Relaxed point defects in Al2SnO5 (Cmcm)

Each is one defect in a periodic cell, named by the atoms that it adds and removes. Nearby atoms may have rearranged, and its site needn't be the most stable one. Unless it was free, the lattice is the bulk crystal's, which may come from another functional.

Ni in place of one Al atom (Al19NiO50Sn10, charge -1, atomic moments summing to 2 μB), loosely relaxed in r2SCAN:
80
Lattice="0 -9.5708 0 0 0 10.0575 -9.0923 -4.7854 0" pbc="T T T"
Al -7.278 -8.272 0.525
Al -3.67 -8.274 0.512
Al -5.422 -3.489 0.513
Al -1.814 -3.486 0.525
Ni 0.001 -8.232 0.557
O 0 -3.022 0.643
O -7.151 -12.468 0.669
O -5.453 -7.746 0.663
O -1.942 -7.682 0.669
O -3.639 -2.961 0.663
O -7.266 -9.976 1.107
O -3.658 -9.986 1.097
O -5.435 -5.201 1.097
O -1.826 -5.19 1.107
O -0.001 -0.51 1.108
Sn -7.257 -11.37 2.506
Sn -3.626 -11.35 2.52
O -7.267 -7.467 2.517
Sn -5.466 -6.564 2.521
Sn -1.835 -6.585 2.505
O -1.826 -2.683 2.517
Sn -0.002 -1.814 2.531
O -5.426 -12.231 2.591
O -3.665 -7.447 2.591
O 0 -7.394 2.663
O -7.244 -9.999 3.923
O -3.621 -9.984 3.93
O -5.472 -5.198 3.93
O -1.848 -5.214 3.923
O 0 -0.419 3.928
O -7.256 -12.546 4.399
O -5.475 -7.754 4.394
O -1.837 -7.76 4.401
O -3.618 -2.969 4.394
O 0 -2.993 4.355
Al -7.277 -8.285 4.494
Al -3.648 -8.258 4.495
Al 0 -8.25 4.485
Al -5.445 -3.472 4.495
Al -1.816 -3.5 4.494
Al -7.272 -10.892 5.556
Al -3.622 -10.872 5.564
Al -5.47 -6.087 5.564
Al -1.821 -6.106 5.556
Al 0 -1.278 5.565
O -5.439 -11.376 5.687
O -7.291 -6.597 5.683
O -3.654 -6.591 5.688
O 0 -6.594 5.68
O -1.801 -1.812 5.683
O -7.292 -9.165 6.125
O -3.653 -9.151 6.13
O -0.001 -9.135 6.119
O -5.44 -4.366 6.129
O -1.802 -4.38 6.125
O -7.266 -11.702 7.513
Sn -7.28 -7.799 7.537
Sn -3.647 -7.77 7.532
O -5.477 -6.909 7.514
O -1.828 -6.918 7.513
Sn -5.449 -2.984 7.531
Sn -1.81 -3.013 7.536
O -3.616 -2.125 7.514
O 0.001 -2.148 7.533
Sn 0.001 -7.783 7.56
O 0 -9.214 8.879
O -3.64 -9.148 8.943
O -5.451 -4.362 8.943
O -7.226 -9.158 8.952
O -1.867 -4.372 8.951
O -5.42 -11.362 9.34
O -3.671 -6.576 9.341
O 0 -6.515 9.316
O -7.268 -6.615 9.398
O -1.824 -1.83 9.398
Al -7.264 -10.879 9.534
Al -3.626 -10.863 9.513
Al -5.466 -6.078 9.513
Al -1.828 -6.094 9.534
Al 0 -1.295 9.537

Ni in place of one Al atom (Al19NiO50Sn10, charge +1, atomic moments summing to 1.9 μB), loosely relaxed in r2SCAN:
80
Lattice="0 -9.5708 0 0 0 10.0575 -9.0923 -4.7854 0" pbc="T T T"
Ni -0.002 -8.279 0.412
Al -7.273 -8.271 0.545
Al -3.679 -8.286 0.546
Al -5.414 -3.501 0.547
Al -1.82 -3.486 0.545
O -7.279 -12.52 0.635
O -1.812 -7.738 0.636
O -5.472 -7.769 0.659
O -3.622 -2.983 0.659
O 0.001 -2.939 0.666
O -9.091 -5.195 1.026
O -7.296 -9.995 1.1
O -3.626 -9.997 1.105
O -5.468 -5.212 1.105
O -1.796 -5.211 1.1
O -5.471 -12.241 2.467
Sn -3.65 -11.359 2.523
Sn -7.279 -11.346 2.527
O -3.622 -7.454 2.462
O -7.274 -7.437 2.503
Sn -5.445 -6.574 2.523
Sn -1.812 -6.561 2.528
O -1.819 -2.652 2.5
Sn 0 -1.788 2.507
O 0.001 -7.412 2.645
O -7.246 -9.969 3.925
O -3.642 -9.986 3.933
O -5.448 -5.201 3.932
O -1.846 -5.184 3.926
O -0.001 -0.405 3.893
O -7.254 -12.527 4.391
O -5.444 -7.746 4.364
O -1.84 -7.742 4.39
O -3.646 -2.961 4.364
O -0.001 -2.958 4.359
Al -7.268 -8.259 4.5
Al -3.637 -8.278 4.515
Al -0.001 -8.247 4.456
Al -5.456 -3.491 4.513
Al -1.824 -3.474 4.502
Al -7.252 -10.86 5.544
Al -1.84 -6.074 5.546
Al 0 -1.297 5.529
Al -3.638 -10.87 5.568
Al -5.455 -6.084 5.567
O -5.45 -11.384 5.714
O -7.279 -6.601 5.688
O -3.642 -6.598 5.714
O 0 -6.579 5.684
O -1.813 -1.815 5.689
O -7.269 -9.152 6.129
O -3.633 -9.157 6.144
O 0 -9.15 6.094
O -5.46 -4.371 6.142
O -1.823 -4.366 6.131
Sn -7.268 -7.79 7.541
Sn -0.001 -7.754 7.462
Sn -1.822 -3.004 7.543
O -7.277 -11.684 7.587
Sn -3.64 -7.786 7.552
O -5.456 -6.91 7.561
O -1.817 -6.898 7.586
Sn -5.452 -3 7.551
O -3.635 -2.124 7.563
O 0.001 -2.131 7.584
O -0.003 -9.195 8.849
O -7.32 -9.16 8.961
O -3.641 -9.155 8.965
O -5.448 -4.368 8.965
O -1.775 -4.374 8.962
O -5.448 -11.39 9.426
O 0 -6.665 9.414
O -7.273 -6.602 9.399
O -3.645 -6.607 9.425
O -1.818 -1.816 9.401
Al -7.244 -10.873 9.524
Al -3.625 -10.878 9.528
Al -5.467 -6.091 9.526
Al -1.849 -6.088 9.524
Al 0.001 -1.361 9.469

Ni in place of one Al atom (Al19NiO50Sn10, charge +3, atomic moments summing to 1.8 μB), loosely relaxed in r2SCAN:
80
Lattice="0 -9.5708 0 0 0 10.0575 -9.0923 -4.7854 0" pbc="T T T"
Ni -0.003 -8.213 0.502
O -1.829 -7.768 0.548
Al -1.801 -3.484 0.547
O -7.261 -12.541 0.557
Al -7.29 -8.276 0.55
Al -3.714 -8.305 0.553
Al -5.385 -3.521 0.552
O -5.497 -7.77 0.666
O -9.089 -7.691 0.688
O -3.604 -2.99 0.665
O -7.272 -9.999 1.092
O -3.611 -10.011 1.105
O -9.088 -5.156 1.077
O -5.491 -5.223 1.107
O -1.827 -5.214 1.085
O -0.004 -7.448 2.302
O -5.481 -12.255 2.458
Sn -3.648 -11.376 2.518
Sn -7.281 -11.348 2.51
O -3.612 -7.472 2.451
O -7.283 -7.447 2.548
Sn -5.445 -6.592 2.52
Sn -1.816 -6.558 2.511
O -1.815 -2.662 2.536
Sn -0.004 -1.785 2.555
O -7.295 -9.987 3.926
O -3.637 -9.997 3.932
O -5.444 -5.216 3.93
O -1.79 -5.201 3.923
O -9.089 -5.198 3.956
O -7.316 -12.542 4.332
O -5.432 -7.779 4.35
O -1.777 -7.757 4.332
O -3.66 -2.978 4.357
O -0.006 -2.966 4.395
Al -7.269 -8.262 4.489
Al -3.618 -8.279 4.491
Al -5.474 -3.497 4.488
Al -1.831 -3.481 4.479
Al -0.001 -8.301 4.576
Al -3.649 -10.877 5.572
Al -7.27 -10.848 5.563
Al -9.089 -6.102 5.601
Al -5.442 -6.082 5.579
Al -1.821 -6.064 5.552
O -5.474 -11.388 5.683
O -7.256 -6.604 5.683
O -3.619 -6.613 5.678
O -0.001 -6.599 5.715
O -1.831 -1.811 5.689
O -3.601 -9.154 6.129
O -7.266 -9.143 6.127
O -5.493 -4.364 6.125
O -1.851 -4.359 6.123
O -0.001 -9.167 6.194
Sn -9.09 -12.515 7.532
Sn -7.263 -7.778 7.543
Sn -3.635 -7.79 7.547
O -9.091 -6.881 7.538
Sn -5.457 -3.013 7.545
Sn -1.823 -2.996 7.54
O -7.266 -11.664 7.592
O -5.442 -6.9 7.556
O -1.824 -6.88 7.595
O -3.645 -2.115 7.558
O -3.686 -9.164 8.96
O -7.334 -9.14 8.962
O 0 -9.116 8.973
O -5.389 -4.372 8.965
O -1.752 -4.355 8.959
O -5.444 -11.388 9.435
O -7.283 -6.573 9.387
O -3.649 -6.617 9.439
O -0.001 -6.623 9.45
O -1.804 -1.794 9.395
Al -7.24 -10.857 9.506
Al -3.617 -10.886 9.522
Al -9.09 -6.108 9.498
Al -5.47 -6.095 9.518
Al -1.858 -6.073 9.501

Ni in place of one Al atom (Al19NiO50Sn10, charge -3, atomic moments summing to 1.9 μB), loosely relaxed in r2SCAN:
80
Lattice="0 -9.5708 0 0 0 10.0575 -9.0923 -4.7854 0" pbc="T T T"
Al -7.279 -8.269 0.521
Al -3.672 -8.272 0.507
Al -5.422 -3.486 0.506
Al -1.815 -3.484 0.521
O -7.156 -12.475 0.633
Ni -0.002 -8.234 0.563
O -5.453 -7.755 0.618
O -1.938 -7.689 0.633
O -3.642 -2.97 0.624
O -0.001 -3.024 0.585
O -7.274 -9.978 1.098
O -3.659 -9.984 1.087
O -5.427 -5.197 1.085
O -1.808 -5.192 1.097
O -0.002 -0.511 1.112
Sn -7.256 -11.373 2.505
Sn -3.62 -11.354 2.52
O -7.273 -7.527 2.515
Sn -9.09 -6.602 2.548
Sn -5.473 -6.566 2.518
Sn -1.839 -6.589 2.505
O -1.818 -2.738 2.514
O -5.428 -12.276 2.589
O -3.667 -7.498 2.587
O -0.001 -7.429 2.675
O -7.248 -10 3.928
O -3.629 -9.982 3.937
O -5.466 -5.195 3.937
O -1.844 -5.215 3.928
O -0.003 -0.411 3.94
O -7.255 -12.554 4.438
O -5.473 -7.764 4.436
O -1.839 -7.769 4.443
O -3.618 -2.98 4.429
O 0.001 -3.005 4.407
Al -7.275 -8.286 4.497
Al -3.65 -8.259 4.499
Al -0.001 -8.246 4.495
Al -5.443 -3.472 4.498
Al -1.816 -3.501 4.498
Al -7.27 -10.895 5.556
Al -3.621 -10.874 5.564
Al -5.471 -6.087 5.564
Al -1.821 -6.11 5.556
Al 0 -1.281 5.569
O -5.438 -11.367 5.667
O -7.289 -6.583 5.656
O -3.655 -6.58 5.671
O 0 -6.584 5.67
O -1.804 -1.8 5.655
O -9.091 -13.92 6.127
O -7.285 -9.17 6.125
O -3.65 -9.154 6.132
O -5.44 -4.367 6.13
O -1.806 -4.385 6.126
O -7.262 -11.677 7.51
Sn -7.283 -7.791 7.533
Sn -3.654 -7.765 7.53
O -5.478 -6.865 7.517
O -1.83 -6.893 7.511
Sn -5.437 -2.978 7.529
Sn -1.809 -3.007 7.534
O -3.612 -2.079 7.513
O 0 -2.096 7.521
Sn -0.001 -7.775 7.562
O -0.002 -9.21 8.889
O -3.634 -9.147 8.942
O -5.463 -4.361 8.941
O -7.217 -9.157 8.952
O -1.884 -4.372 8.953
O -9.091 -11.288 9.319
O -5.421 -11.35 9.357
O -7.269 -6.599 9.424
O -3.669 -6.565 9.358
O -1.824 -1.815 9.424
Al -7.261 -10.877 9.53
Al -3.625 -10.865 9.511
Al -5.468 -6.08 9.51
Al -1.829 -6.092 9.53
Al 0 -1.299 9.543

Ni in place of one Al atom (Al19NiO50Sn10, charge -2, atomic moments summing to 1.1 μB), loosely relaxed in r2SCAN:
80
Lattice="0 -9.5708 0 0 0 10.0575 -9.0923 -4.7854 0" pbc="T T T"
Al -3.654 -8.277 0.481
Al -7.264 -8.224 0.546
Al -5.397 -3.456 0.515
Al -1.816 -3.507 0.502
O -0.02 -2.998 0.564
O -7.102 -12.372 0.675
O -5.403 -7.721 0.691
O -1.992 -7.621 0.663
O -3.614 -2.947 0.685
Ni -8.63 -13.495 0.898
O -3.713 -9.978 1.093
O -7.31 -9.929 1.137
O -5.361 -5.169 1.109
O -1.76 -5.18 1.118
O -0.691 -0.598 1.11
O -7.282 -7.423 2.435
Sn -7.25 -11.336 2.529
Sn -3.582 -11.342 2.52
Sn -1.786 -6.637 2.472
Sn -5.46 -6.546 2.526
Sn -0.007 -1.742 2.523
O -5.41 -12.195 2.613
O -1.804 -2.734 2.575
O -9.047 -12.219 2.727
O -3.654 -7.416 2.695
O -3.591 -9.982 3.934
O -1.811 -5.261 3.905
O -5.489 -5.186 3.941
O -7.247 -9.981 3.956
O -9.068 -5.183 3.97
O -7.234 -12.54 4.435
O -9.076 -7.767 4.355
O -1.817 -7.787 4.435
O -5.511 -7.748 4.396
Al -1.797 -3.537 4.447
O -3.6 -2.978 4.405
Al -7.291 -8.281 4.547
Al -3.643 -8.243 4.489
Al -5.432 -3.455 4.504
Al -9.069 -13.016 4.552
Al -7.275 -10.901 5.591
Al -3.617 -10.879 5.571
Al -5.48 -6.084 5.571
Al -1.792 -6.145 5.552
Al -0.001 -1.27 5.586
O -9.076 -11.388 5.687
O -5.435 -11.365 5.665
O -7.307 -6.594 5.704
O -3.659 -6.591 5.672
O -1.783 -1.804 5.7
O -3.689 -9.148 6.123
O -5.423 -4.367 6.135
O -1.783 -4.4 6.096
O -9.086 -13.924 6.187
O -7.306 -9.165 6.165
O -3.634 -2.14 7.437
O -7.253 -11.709 7.482
Sn -3.654 -7.756 7.516
O -1.814 -6.985 7.466
O -5.488 -6.894 7.483
Sn -5.452 -2.984 7.529
Sn -1.832 -3.042 7.509
Sn -7.28 -7.787 7.572
O -0.007 -2.178 7.58
Sn -9.071 -12.607 7.678
O -3.631 -9.146 8.922
O -1.935 -4.392 8.939
O -8.852 -14.044 8.98
O -7.126 -9.135 8.983
O -5.455 -4.345 8.955
O -9.081 -11.185 9.203
O -5.404 -11.358 9.333
O -3.679 -6.556 9.275
O -1.891 -1.853 9.288
Al -3.637 -10.847 9.514
O -7.251 -6.611 9.46
Al -5.451 -6.053 9.533
Al -0.093 -1.33 9.548
Al -7.293 -10.844 9.561
Al -1.793 -6.109 9.558

Ni in place of one Al atom (Al19NiO50Sn10, atomic moments summing to 1 μB), loosely relaxed in r2SCAN:
80
Lattice="0 -9.5708 0 0 0 10.0575 -9.0923 -4.7854 0" pbc="T T T"
Al -7.276 -8.274 0.536
Al -3.671 -8.291 0.525
Ni 0 -8.223 0.469
Al -5.421 -3.505 0.527
Al -1.815 -3.487 0.536
O -7.207 -12.523 0.652
O -5.464 -7.765 0.656
O -1.888 -7.735 0.653
O -3.628 -2.98 0.656
O 0 -2.954 0.667
O -7.266 -9.991 1.108
O -3.645 -10.001 1.097
O -5.447 -5.216 1.097
O -1.826 -5.204 1.109
O -0.002 -0.412 1.055
O -5.444 -12.246 2.53
Sn -7.267 -11.368 2.516
Sn -3.636 -11.359 2.52
O -3.648 -7.461 2.534
O -7.275 -7.442 2.505
Sn -5.456 -6.575 2.52
Sn -1.826 -6.583 2.516
O -1.818 -2.658 2.506
Sn -0.001 -1.774 2.502
O -0.001 -7.406 2.64
O -7.249 -9.987 3.921
O -3.639 -9.991 3.931
O -5.454 -5.205 3.931
O -1.843 -5.201 3.921
O 0 -0.409 3.907
O -7.255 -12.54 4.391
O -5.46 -7.754 4.38
O -1.838 -7.754 4.392
O -3.633 -2.969 4.379
O 0 -2.971 4.355
Al -7.277 -8.272 4.495
Al -3.644 -8.273 4.5
Al -0.001 -8.249 4.466
Al -5.45 -3.488 4.501
Al -1.816 -3.485 4.495
Al -7.265 -10.874 5.547
Al -1.827 -6.089 5.547
Al 0 -1.302 5.542
Al -3.629 -10.875 5.566
Al -5.464 -6.091 5.566
O -5.45 -11.382 5.708
O -7.282 -6.604 5.683
O -3.642 -6.596 5.707
O 0 -6.594 5.684
O -1.811 -1.819 5.684
O -7.283 -9.161 6.127
O -3.635 -9.156 6.135
O 0 -9.153 6.094
O -5.458 -4.372 6.135
O -1.811 -4.375 6.127
Sn -7.279 -7.801 7.543
Sn -3.636 -7.781 7.541
Sn -0.001 -7.787 7.5
O -9.091 -6.919 7.544
O -5.467 -6.922 7.539
Sn -5.459 -2.995 7.541
Sn -1.811 -3.014 7.543
O -3.626 -2.137 7.54
O -7.286 -11.689 7.572
O -1.809 -6.904 7.573
O -3.647 -9.158 8.948
O 0 -9.196 8.859
O -5.445 -4.373 8.949
O -7.312 -9.172 8.961
O -1.781 -4.386 8.961
O -5.431 -11.383 9.382
O -7.275 -6.615 9.395
O -3.661 -6.596 9.381
O -1.818 -1.829 9.394
Al -7.239 -10.89 9.542
Al -3.625 -10.877 9.516
O 0 -6.64 9.455
Al -5.468 -6.092 9.515
Al -1.853 -6.104 9.543
Al 0 -1.305 9.498

Ni in place of one Al atom (Al19NiO50Sn10, charge +2, atomic moments summing to 0.9 μB), loosely relaxed in r2SCAN:
80
Lattice="0 -9.5708 0 0 0 10.0575 -9.0923 -4.7854 0" pbc="T T T"
Al -7.287 -8.27 0.548
Al -3.713 -8.303 0.546
Ni -0.002 -8.211 0.506
Al -5.385 -3.522 0.545
Al -1.806 -3.483 0.547
O -7.26 -12.541 0.559
O -1.83 -7.767 0.555
O -5.493 -7.769 0.659
O -9.09 -7.695 0.685
O -3.606 -2.985 0.662
O -7.272 -9.995 1.091
O -3.618 -10.007 1.104
O -9.088 -5.159 1.081
O -5.484 -5.222 1.104
O -1.824 -5.213 1.088
O -0.002 -7.439 2.3
O -3.613 -7.465 2.443
O -5.482 -12.252 2.451
Sn -3.651 -11.369 2.523
Sn -7.276 -11.341 2.514
O -7.278 -7.443 2.532
Sn -5.445 -6.585 2.521
Sn -1.818 -6.555 2.515
O -1.815 -2.656 2.527
Sn 0.001 -1.79 2.562
O -7.3 -9.981 3.924
O -3.646 -9.991 3.925
O -5.442 -5.208 3.924
O -1.79 -5.193 3.923
O 0 -0.41 3.953
O -7.318 -12.537 4.332
O -1.776 -7.75 4.329
O -5.432 -7.761 4.352
O -3.66 -2.974 4.353
O 0 -2.959 4.392
Al -7.265 -8.26 4.493
Al -3.622 -8.284 4.502
Al -5.471 -3.498 4.494
Al -1.828 -3.472 4.496
Al 0 -8.302 4.579
Al -1.823 -6.062 5.55
Al -3.649 -10.876 5.558
Al -7.268 -10.849 5.551
Al -5.444 -6.089 5.557
Al -0.001 -1.328 5.592
O -5.475 -11.401 5.686
O -7.258 -6.605 5.692
O -3.614 -6.619 5.683
O -0.001 -6.607 5.717
O -1.834 -1.82 5.691
O -3.605 -9.161 6.133
O -7.254 -9.149 6.129
O -5.488 -4.374 6.127
O -1.839 -4.364 6.129
O -0.003 -9.176 6.195
Sn -7.272 -7.777 7.535
Sn -3.629 -7.797 7.542
Sn 0 -7.735 7.531
Sn -5.46 -3.014 7.541
Sn -1.82 -2.995 7.535
O -0.002 -2.097 7.549
O -7.273 -11.671 7.6
O -5.44 -6.908 7.561
O -1.82 -6.885 7.605
O -3.647 -2.121 7.571
O -3.682 -9.167 8.96
O -7.333 -9.14 8.96
O -0.002 -9.118 8.976
O -5.394 -4.373 8.96
O -1.76 -4.355 8.961
O -5.448 -11.39 9.435
O -7.282 -6.575 9.386
O -3.648 -6.62 9.438
O -1.806 -1.792 9.401
Al -7.238 -10.858 9.509
Al -3.622 -10.888 9.527
O -0.002 -6.621 9.453
Al -9.089 -6.112 9.501
Al -5.468 -6.092 9.521
Al -1.86 -6.074 9.506
